Relaxed surfaces of W4Mg3RuO16 (P-1)

Miller indices refer to the conventional cell with roughly a = 9.9 Å, b = 5.7 Å, c = 10.5 Å, alpha = 90.1°, beta = 117.9°, gamma = 90.1°. A slab's termination, or an adsorbate's site, needn't be the most stable one. Unless it was free, the lattice is the bulk crystal's, which may come from another functional.

A (211) slab (18 Mg, 96 O, 6 Ru and 24 W atoms), relaxed in r2SCAN+U with the first 44 atoms held:
144
Lattice="11.8883 0 0 -1.2641 15.1294 0 0 0 24.5669" pbc="T T F"
O 3.842 0.395 5.765
O 2.585 4.967 6.902
O 8.752 1.157 7.094
O 10.87 2.645 7.103
O 4.981 6.366 7.149
O 8.346 8.738 7.058
O 2.791 13.129 7.136
O 1.634 10.017 7.347
O 7.185 13.564 7.309
W 2.273 14.839 7.297
O 2.187 2.329 7.397
O 7.883 6.073 7.401
O 10.697 9.995 7.402
Ru 3.317 6.648 7.709
O 0.475 14.796 7.663
O 7.639 3.331 7.816
O 4.861 3.427 7.756
Mg 6.287 4.957 7.809
Mg 0.497 1.339 7.881
O 1.213 7.264 7.855
W 0.344 8.915 7.905
O 4.487 10.897 7.881
O 9.704 14.89 7.927
O 10.443 7.204 7.953
O 7.11 10.763 7.961
Mg 5.859 12.313 8.014
W 9.454 2.995 8.12
W 3.088 3.681 8.112
W 5.444 9.328 8.134
W 8.975 10.462 8.069
W 8.673 7.4 8.227
W 7.913 14.927 8.157
Mg 6.189 1.904 8.303
O 4.551 0.665 8.51
Mg -0.125 5.794 8.529
Ru 2.451 11.505 8.479
Mg -0.703 13.419 8.49
O 3.945 8.326 8.646
O 9.509 12.182 8.697
O 10.026 4.547 8.826
O 0.565 11.982 8.928
O 0.96 4.177 8.987
O 7.338 0.306 9.076
O 6.654 8.029 9.055
O 3.319 5.435 9.188
O 9.615 1.788 9.448
O 9.023 9.201 9.429
O 2.97 12.882 9.722
O -0.043 9.01 9.76
O 0.735 1.593 9.918
O 3.01 2.968 9.919
O 6.269 5.257 9.858
O 5.666 12.833 9.925
O 2.376 10.29 10.007
O 7.941 14.15 10.026
O 8.497 6.691 10.064
O 5.941 2.533 10.241
O -0.403 6.428 10.405
O -1.128 13.886 10.4
O 5.236 10.155 10.472
Mg 4.142 1.445 10.555
W 1.038 3.364 10.614
Mg 3.576 8.864 10.61
Ru 0.602 10.8 10.562
W 9.391 12.675 10.772
W 6.087 14.667 10.802
Mg 9.839 5.289 10.87
W 6.74 7.159 10.883
O 2.097 7.472 10.92
O 8.344 3.79 11.006
O 4.947 7.313 11.034
O 7.732 11.333 10.988
O 1.61 15.009 10.953
O 11.216 3.632 11.131
O 10.436 11.191 11.114
O 4.292 14.858 11.105
W 6.547 3.949 11.158
Mg 3.452 5.826 11.172
W 5.948 11.527 11.318
W 2.653 13.524 11.336
Mg 9.776 2.247 11.428
W 0.39 7.728 11.44
Ru 0.817 0.278 11.509
Mg 9.148 9.638 11.483
O 1.815 4.672 11.644
O 1.285 12.353 11.672
O 7.979 0.962 11.786
O 7.344 8.573 11.807
O 4.775 4.442 11.966
O 10.919 0.773 12.068
O 10.282 8.117 12.131
O 4.087 12.135 12.116
O 7.019 5.875 12.188
O 0.673 9.486 12.154
O 6.367 13.421 12.201
O 1.458 2.083 12.296
O 9.018 13.322 12.408
O 4.28 1.887 12.594
O 3.672 9.305 12.633
O 9.965 5.652 12.858
O 6.586 3.154 12.962
O 0.448 6.903 13.06
O 5.961 10.837 13.085
O -0.42 14.24 13.136
O 3.272 6.552 13.244
O 9.382 2.75 13.381
O 2.519 14.043 13.368
Mg 1.56 5.303 13.527
O 8.75 10.421 13.561
Mg 0.849 12.811 13.608
Ru 9.577 14.712 13.61
W 7.885 1.671 13.666
W 4.655 3.72 13.799
Mg 7.105 9.193 13.758
W 10.205 7.411 13.931
O 6.221 0.304 14
W 4.358 0.65 13.964
W 3.834 8.109 13.955
W 4.127 11.332 13.978
O 2.865 3.854 14.072
Mg 6.238 13.878 14.142
W 1.108 2.203 14.156
O 0.218 3.842 14.211
Mg 7.013 6.138 14.247
O 5.657 7.784 14.249
Mg 0.92 9.75 14.187
O 2.326 11.355 14.161
O 8.902 0.115 14.258
Ru 9.988 4.438 14.333
O 8.434 7.661 14.295
O -0.325 11.417 14.396
O 2.639 1.102 14.649
O 11.709 1.081 14.689
O 5.399 5.047 14.663
O 11.11 8.755 14.656
W 9.767 11.375 14.769
O 5.003 2.359 14.948
O 8.32 4.697 14.899
O 4.834 12.689 14.855
O 2.408 8.45 14.966
O 4.515 9.947 15.017
O 9.274 13.092 14.955
O 10.701 6.115 15.14
O 9.474 10.684 16.301

A (211) slab with H2O added as an adsorbate (2 H, 18 Mg, 97 O, 6 Ru and 24 W atoms), relaxed in r2SCAN+U with the first 44 atoms held:
147
Lattice="11.8883 0 0 -1.2641 15.1294 0 0 0 24.5669" pbc="T T F"
O 3.842 0.395 5.765
O 2.585 4.967 6.902
O 8.752 1.157 7.094
O 10.87 2.645 7.103
O 4.981 6.366 7.149
O 8.346 8.738 7.058
O 2.791 13.129 7.136
O 1.634 10.017 7.347
O 7.185 13.564 7.309
W 2.273 14.839 7.297
O 2.187 2.329 7.397
O 7.883 6.073 7.401
O 10.697 9.995 7.402
Ru 3.317 6.648 7.709
O 0.475 14.796 7.663
O 7.639 3.331 7.816
O 4.861 3.427 7.756
Mg 6.287 4.957 7.809
Mg 0.497 1.339 7.881
O 1.213 7.264 7.855
W 0.344 8.915 7.905
O 4.487 10.897 7.881
O 9.704 14.89 7.927
O 10.443 7.204 7.953
O 7.11 10.763 7.961
Mg 5.859 12.313 8.014
W 9.454 2.995 8.12
W 3.088 3.681 8.112
W 5.444 9.328 8.134
W 8.975 10.462 8.069
W 8.673 7.4 8.227
W 7.913 14.927 8.157
Mg 6.189 1.904 8.303
O 4.551 0.665 8.51
Mg -0.125 5.794 8.529
Ru 2.451 11.505 8.479
Mg -0.703 13.419 8.49
O 3.945 8.326 8.646
O 9.509 12.182 8.697
O 10.026 4.547 8.826
O 0.565 11.982 8.928
O 0.96 4.177 8.987
O 7.338 0.306 9.076
O 6.654 8.029 9.055
O 3.318 5.436 9.19
O 9.615 1.787 9.447
O 9.022 9.201 9.428
O 2.973 12.879 9.721
O -0.045 9.011 9.758
O 0.734 1.6 9.923
O 3.01 2.976 9.923
O 6.27 5.259 9.856
O 5.669 12.829 9.925
O 2.375 10.288 10.005
O 7.942 14.153 10.026
O 8.496 6.69 10.064
O 5.94 2.531 10.237
O -0.412 6.43 10.401
O -1.129 13.886 10.395
O 5.236 10.154 10.473
Mg 4.138 1.448 10.555
W 1.04 3.382 10.63
Mg 3.578 8.862 10.602
Ru 0.601 10.8 10.561
W 9.392 12.674 10.773
W 6.09 14.666 10.802
Mg 9.838 5.283 10.868
W 6.737 7.157 10.88
O 2.103 7.467 10.913
O 1.607 15.008 10.946
O 8.342 3.79 11.001
O 4.945 7.312 11.033
O 7.736 11.326 10.99
O 11.212 3.633 11.131
O 10.438 11.188 11.115
O 4.294 14.853 11.102
W 6.546 3.948 11.154
Mg 3.439 5.817 11.182
W 5.951 11.527 11.317
W 2.653 13.529 11.334
Mg 9.777 2.243 11.427
W 0.398 7.72 11.431
Ru 0.815 0.282 11.497
Mg 9.142 9.64 11.465
O 1.797 4.677 11.681
O 1.289 12.348 11.669
O 7.982 0.963 11.784
O 7.343 8.574 11.805
O 4.773 4.437 11.957
O 10.922 0.768 12.067
O 10.267 8.123 12.133
O 4.09 12.131 12.119
O 7.017 5.875 12.187
O 0.67 9.481 12.15
O 6.367 13.418 12.201
O 1.463 2.078 12.285
O 9.013 13.317 12.408
O 4.294 1.87 12.591
O 3.671 9.312 12.626
O 9.954 5.652 12.863
O 6.587 3.152 12.954
O 0.432 6.896 13.037
O 5.965 10.841 13.088
O -0.42 14.237 13.12
O 3.296 6.578 13.24
O 9.369 2.745 13.371
O 2.526 14.029 13.364
O 8.751 10.422 13.566
Mg 0.848 12.813 13.6
Ru 9.581 14.71 13.614
W 7.876 1.655 13.666
Mg 1.585 5.33 13.678
W 4.658 3.702 13.79
Mg 7.111 9.203 13.751
W 10.194 7.412 13.912
W 3.857 8.125 13.948
O 6.23 0.289 14.002
W 4.362 0.638 13.969
O 2.869 3.796 14.038
W 4.127 11.343 13.976
W 1.115 2.196 14.148
Mg 6.251 13.869 14.144
O 0.179 3.795 14.193
Mg 7.005 6.128 14.24
O 5.671 7.79 14.234
Mg 0.919 9.761 14.166
O 2.327 11.353 14.164
O 8.906 0.116 14.268
Ru 9.974 4.418 14.325
O 8.432 7.666 14.292
O -0.326 11.412 14.384
O 5.381 5.048 14.65
O 2.652 1.087 14.655
O 11.727 1.06 14.686
O 11.131 8.723 14.661
W 9.768 11.38 14.768
O 5.023 2.349 14.944
O 8.309 4.691 14.896
O 4.836 12.692 14.862
O 2.419 8.455 14.983
O 4.521 9.947 15.006
O 9.273 13.095 14.961
O 10.668 6.107 15.151
O 1.422 6.011 15.612
H 1.705 6.947 15.643
H 0.449 6.042 15.741
O 9.486 10.681 16.299

A (211) slab with H2O added as an adsorbate (2 H, 18 Mg, 97 O, 6 Ru and 24 W atoms), relaxed in r2SCAN+U with the first 44 atoms held:
147
Lattice="11.8883 0 0 -1.2641 15.1294 0 0 0 24.5669" pbc="T T F"
O 3.842 0.395 5.765
O 2.585 4.967 6.902
O 8.752 1.157 7.094
O 10.87 2.645 7.103
O 4.981 6.366 7.149
O 8.346 8.738 7.058
O 2.791 13.129 7.136
O 1.634 10.017 7.347
O 7.185 13.564 7.309
W 2.273 14.839 7.297
O 2.187 2.329 7.397
O 7.883 6.073 7.401
O 10.697 9.995 7.402
Ru 3.317 6.648 7.709
O 0.475 14.796 7.663
O 7.639 3.331 7.816
O 4.861 3.427 7.756
Mg 6.287 4.957 7.809
Mg 0.497 1.339 7.881
O 1.213 7.264 7.855
W 0.344 8.915 7.905
O 4.487 10.897 7.881
O 9.704 14.89 7.927
O 10.443 7.204 7.953
O 7.11 10.763 7.961
Mg 5.859 12.313 8.014
W 9.454 2.995 8.12
W 3.088 3.681 8.112
W 5.444 9.328 8.134
W 8.975 10.462 8.069
W 8.673 7.4 8.227
W 7.913 14.927 8.157
Mg 6.189 1.904 8.303
O 4.551 0.665 8.51
Mg -0.125 5.794 8.529
Ru 2.451 11.505 8.479
Mg -0.703 13.419 8.49
O 3.945 8.326 8.646
O 9.509 12.182 8.697
O 10.026 4.547 8.826
O 0.565 11.982 8.928
O 0.96 4.177 8.987
O 7.338 0.306 9.076
O 6.654 8.029 9.055
O 3.318 5.435 9.188
O 9.616 1.782 9.445
O 9.022 9.203 9.43
O 2.974 12.874 9.719
O -0.045 9.014 9.757
O 0.734 1.59 9.915
O 3.01 2.964 9.916
O 6.265 5.258 9.853
O 5.668 12.833 9.927
O 2.369 10.292 10.005
O 7.944 14.148 10.027
O 8.495 6.693 10.065
O 5.94 2.532 10.238
O -0.401 6.427 10.405
O -1.127 13.882 10.403
O 5.234 10.157 10.472
Mg 4.144 1.442 10.553
W 1.038 3.365 10.612
Mg 3.568 8.863 10.611
Ru 0.598 10.8 10.565
W 9.388 12.677 10.774
W 6.086 14.668 10.804
Mg 9.841 5.305 10.907
W 6.738 7.163 10.88
O 2.088 7.477 10.928
O 8.342 3.793 11
O 4.944 7.317 11.033
O 7.733 11.336 10.991
O 1.61 15.008 10.953
O 11.219 3.631 11.129
O 10.433 11.194 11.118
O 4.293 14.857 11.104
W 6.548 3.952 11.152
Mg 3.45 5.832 11.17
W 5.948 11.527 11.32
W 2.653 13.521 11.336
Mg 9.778 2.245 11.412
Ru 0.821 0.279 11.504
W 0.376 7.722 11.456
Mg 9.159 9.627 11.49
O 1.82 4.669 11.638
O 1.278 12.349 11.675
O 7.977 0.962 11.788
O 7.344 8.575 11.808
O 4.774 4.44 11.962
O 10.933 0.781 12.076
O 10.291 8.111 12.139
O 4.085 12.136 12.119
O 7.011 5.874 12.179
O 0.672 9.491 12.152
O 6.369 13.421 12.203
O 1.471 2.078 12.285
O 9.034 13.33 12.416
O 4.285 1.872 12.596
O 3.666 9.31 12.634
O 9.961 5.647 12.886
O 6.582 3.148 12.957
O 0.455 6.888 13.067
O 5.96 10.837 13.087
O 3.274 6.551 13.244
O -0.411 14.262 13.154
O 9.388 2.741 13.343
O 2.512 14.047 13.379
Mg 1.569 5.295 13.521
O 8.747 10.429 13.566
Mg 0.845 12.806 13.606
Ru 9.58 14.718 13.617
W 7.894 1.679 13.672
W 4.668 3.716 13.794
Mg 7.11 9.193 13.76
W 10.196 7.361 13.948
O 6.229 0.297 14.01
W 4.377 0.639 13.965
W 3.831 8.111 13.953
W 4.123 11.332 13.98
W 1.147 2.203 14.146
O 2.872 3.834 14.056
Mg 6.252 13.873 14.142
O 0.253 3.83 14.201
Mg 7 6.153 14.227
O 5.654 7.789 14.245
Mg 0.906 9.735 14.189
O 2.323 11.356 14.167
O 8.908 0.121 14.271
O 8.428 7.663 14.299
Ru 9.963 4.386 14.378
O -0.33 11.409 14.398
O 2.648 1.108 14.666
O 11.696 1.127 14.749
O 5.387 5.054 14.661
O 11.117 8.714 14.654
O 8.269 4.714 14.832
W 9.764 11.375 14.775
O 5.014 2.357 14.948
O 4.837 12.69 14.854
O 2.409 8.447 14.971
O 4.513 9.948 15.019
O 9.277 13.095 14.966
O 10.67 6.084 15.189
H 10.627 2.167 15.674
O 10.05 2.912 15.981
O 9.472 10.682 16.307
H 10.386 3.227 16.827

A (211) slab with H2O added as an adsorbate (2 H, 18 Mg, 97 O, 6 Ru and 24 W atoms), relaxed in r2SCAN+U with the first 44 atoms held:
147
Lattice="11.8883 0 0 -1.2641 15.1294 0 0 0 24.5669" pbc="T T F"
O 3.842 0.395 5.765
O 2.585 4.967 6.902
O 8.752 1.157 7.094
O 10.87 2.645 7.103
O 4.981 6.366 7.149
O 8.346 8.738 7.058
O 2.791 13.129 7.136
O 1.634 10.017 7.347
O 7.185 13.564 7.309
W 2.273 14.839 7.297
O 2.187 2.329 7.397
O 7.883 6.073 7.401
O 10.697 9.995 7.402
Ru 3.317 6.648 7.709
O 0.475 14.796 7.663
O 7.639 3.331 7.816
O 4.861 3.427 7.756
Mg 6.287 4.957 7.809
Mg 0.497 1.339 7.881
O 1.213 7.264 7.855
W 0.344 8.915 7.905
O 4.487 10.897 7.881
O 9.704 14.89 7.927
O 10.443 7.204 7.953
O 7.11 10.763 7.961
Mg 5.859 12.313 8.014
W 9.454 2.995 8.12
W 3.088 3.681 8.112
W 5.444 9.328 8.134
W 8.975 10.462 8.069
W 8.673 7.4 8.227
W 7.913 14.927 8.157
Mg 6.189 1.904 8.303
O 4.551 0.665 8.51
Mg -0.125 5.794 8.529
Ru 2.451 11.505 8.479
Mg -0.703 13.419 8.49
O 3.945 8.326 8.646
O 9.509 12.182 8.697
O 10.026 4.547 8.826
O 0.565 11.982 8.928
O 0.96 4.177 8.987
O 7.338 0.306 9.076
O 6.654 8.029 9.055
O 3.321 5.435 9.188
O 9.02 9.202 9.429
O 9.617 1.794 9.452
O 2.981 12.877 9.708
O -0.049 9.02 9.753
O 0.735 1.595 9.915
O 3.011 2.967 9.919
O 6.279 5.233 9.861
O 5.667 12.831 9.923
O 2.368 10.297 10.005
O 7.942 14.145 10.024
O 8.493 6.691 10.065
O 5.951 2.532 10.246
O -0.399 6.426 10.401
O -1.129 13.878 10.405
O 5.232 10.156 10.472
Mg 4.147 1.448 10.566
W 1.032 3.37 10.616
Mg 3.566 8.862 10.605
Ru 0.594 10.805 10.563
W 9.379 12.68 10.76
W 6.099 14.715 10.824
Mg 9.845 5.308 10.907
W 6.74 7.16 10.881
O 2.087 7.48 10.918
O 8.355 3.797 11.029
O 4.944 7.307 11.023
O 7.731 11.339 10.979
O 1.61 15.016 10.955
O 11.215 3.627 11.148
O 10.433 11.197 11.102
O 4.3 14.879 11.114
W 6.56 3.943 11.17
Mg 3.452 5.829 11.171
W 5.941 11.541 11.299
W 2.656 13.528 11.327
W 0.374 7.728 11.447
Ru 0.818 0.284 11.493
Mg 9.745 2.249 11.456
Mg 9.157 9.635 11.486
O 1.823 4.669 11.643
O 1.275 12.353 11.663
O 8.008 0.989 11.767
O 7.336 8.575 11.806
O 4.792 4.415 11.98
O 10.923 0.786 12.062
O 10.294 8.124 12.121
O 0.675 9.5 12.142
O 4.083 12.146 12.111
O 7.001 5.871 12.183
O 6.372 13.437 12.195
O 1.464 2.08 12.29
O 9.048 13.326 12.389
O 4.275 1.885 12.624
O 3.663 9.314 12.623
O 9.909 5.694 12.878
O 6.624 3.061 12.972
O 0.46 6.902 13.055
O 5.953 10.859 13.082
O -0.407 14.264 13.128
O 3.281 6.551 13.232
O 9.342 2.752 13.443
O 2.498 14.044 13.379
Mg 1.562 5.317 13.525
O 8.744 10.458 13.546
Mg 0.839 12.803 13.59
Ru 9.587 14.711 13.596
W 7.876 1.676 13.84
W 4.644 3.702 13.805
Mg 7.106 9.229 13.756
W 10.185 7.388 13.94
W 3.822 8.116 13.944
W 4.322 0.633 13.988
W 4.108 11.322 13.966
O 6.18 0.302 14.074
W 1.092 2.198 14.146
O 2.87 3.879 14.082
O 2.309 11.343 14.143
Mg 6.157 13.858 14.118
O 8.82 0.113 14.187
O 0.24 3.857 14.184
Mg 6.987 6.23 14.218
O 5.647 7.805 14.239
Mg 0.894 9.744 14.181
Ru 10.085 4.395 14.346
O 8.422 7.718 14.297
O -0.332 11.428 14.398
O 5.431 5.022 14.644
O 11.098 8.759 14.63
O 2.607 1.104 14.671
O 11.678 1.096 14.685
W 9.761 11.387 14.767
O 8.277 4.917 14.931
O 4.79 12.678 14.865
O 9.277 13.111 14.947
O 4.945 2.357 14.996
O 2.394 8.445 14.953
O 4.496 9.941 15.011
O 10.735 6.124 15.146
H 7.906 4.125 15.361
O 7.619 2.372 15.611
H 6.693 2.273 15.892
O 9.45 10.699 16.296

A (211) slab (18 Mg, 96 O, 6 Ru and 24 W atoms), relaxed in r2SCAN+U with the first 44 atoms held:
144
Lattice="11.8883 0 0 -1.2641 15.1294 0 0 0 24.5669" pbc="T T F"
O 3.842 0.395 5.765
O 2.585 4.967 6.902
O 8.752 1.157 7.094
O 10.87 2.645 7.103
O 4.981 6.366 7.149
O 8.346 8.738 7.058
O 2.791 13.129 7.136
O 1.634 10.017 7.347
O 7.185 13.564 7.309
W 2.273 14.839 7.297
O 2.187 2.329 7.397
O 7.883 6.073 7.401
O 10.697 9.995 7.402
Ru 3.317 6.648 7.709
O 0.475 14.796 7.663
O 7.639 3.331 7.816
O 4.861 3.427 7.756
Mg 6.287 4.957 7.809
Mg 0.497 1.339 7.881
O 1.213 7.264 7.855
W 0.344 8.915 7.905
O 4.487 10.897 7.881
O 9.704 14.89 7.927
O 10.443 7.204 7.953
O 7.11 10.763 7.961
Mg 5.859 12.313 8.014
W 9.454 2.995 8.12
W 3.088 3.681 8.112
W 5.444 9.328 8.134
W 8.975 10.462 8.069
W 8.673 7.4 8.227
W 7.913 14.927 8.157
Mg 6.189 1.904 8.303
O 4.551 0.665 8.51
Mg -0.125 5.794 8.529
Ru 2.451 11.505 8.479
Mg -0.703 13.419 8.49
O 3.945 8.326 8.646
O 9.509 12.182 8.697
O 10.026 4.547 8.826
O 0.565 11.982 8.928
O 0.96 4.177 8.987
O 7.338 0.306 9.076
O 6.654 8.029 9.055
O 3.321 5.436 9.189
O 9.626 1.798 9.45
O 9.021 9.201 9.429
O 2.966 12.894 9.72
O -0.043 9.019 9.76
O 0.74 1.597 9.916
O 3.012 2.972 9.923
O 6.278 5.235 9.868
O 5.66 12.815 9.919
O 2.376 10.297 10.01
O 7.945 14.12 10.011
O 8.494 6.69 10.067
O 5.948 2.539 10.259
O -0.403 6.433 10.407
O -1.127 13.881 10.409
O 5.239 10.153 10.478
Mg 4.151 1.454 10.578
W 1.031 3.373 10.618
Mg 3.577 8.866 10.607
Ru 0.601 10.81 10.565
W 9.379 12.696 10.762
W 6.093 14.713 10.822
Mg 9.844 5.291 10.875
W 6.745 7.165 10.887
O 2.095 7.478 10.921
O 8.348 3.807 11.033
O 4.949 7.305 11.029
O 7.736 11.342 10.983
O 1.611 15.023 10.959
O 11.211 3.624 11.139
O 10.428 11.209 11.108
O 4.286 14.892 11.14
W 6.554 3.952 11.177
Mg 3.456 5.825 11.177
W 5.944 11.544 11.299
W 2.661 13.536 11.332
W 0.387 7.741 11.437
Ru 0.818 0.297 11.495
Mg 9.728 2.241 11.467
Mg 9.144 9.658 11.48
O 1.814 4.679 11.646
O 8.057 0.975 11.653
O 1.286 12.372 11.669
O 7.339 8.582 11.808
O 4.798 4.428 11.994
O 10.934 0.796 12.069
O 10.279 8.136 12.124
O 4.083 12.155 12.111
O 7.017 5.882 12.196
O 0.671 9.499 12.155
O 6.372 13.438 12.204
O 1.457 2.094 12.303
O 9.049 13.342 12.389
O 4.274 1.914 12.634
O 3.667 9.313 12.628
O 9.97 5.675 12.861
O 6.639 3.093 13.012
O 0.444 6.924 13.061
O 5.947 10.856 13.082
O -0.42 14.274 13.135
O 3.27 6.562 13.239
O 9.352 2.787 13.421
O 2.511 14.067 13.377
Mg 1.538 5.324 13.526
O 8.741 10.449 13.559
Mg 0.841 12.832 13.601
Ru 9.573 14.728 13.609
W 4.622 3.722 13.831
Mg 7.093 9.222 13.755
W 7.856 1.792 13.943
W 10.199 7.439 13.929
W 4.323 0.665 14.002
W 3.824 8.121 13.953
W 4.122 11.341 13.972
O 6.182 0.359 14.125
O 2.846 3.9 14.099
O 2.317 11.367 14.145
Mg 6.162 13.927 14.112
O 8.803 0.221 14.221
W 1.069 2.21 14.158
O 0.196 3.855 14.205
O 5.649 7.802 14.249
Mg 0.911 9.775 14.183
Ru 9.97 4.476 14.348
Mg 6.996 6.178 14.253
O 8.428 7.693 14.289
O -0.341 11.451 14.396
O 11.1 8.788 14.648
O 2.601 1.124 14.671
O 11.669 1.098 14.707
O 5.403 5.052 14.66
W 9.751 11.405 14.769
O 8.304 4.757 14.902
O 4.814 12.704 14.852
O 4.945 2.387 15.005
O 2.396 8.463 14.959
O 4.501 9.959 15.016
O 9.237 13.119 14.953
O 10.702 6.154 15.145
O 9.459 10.712 16.299
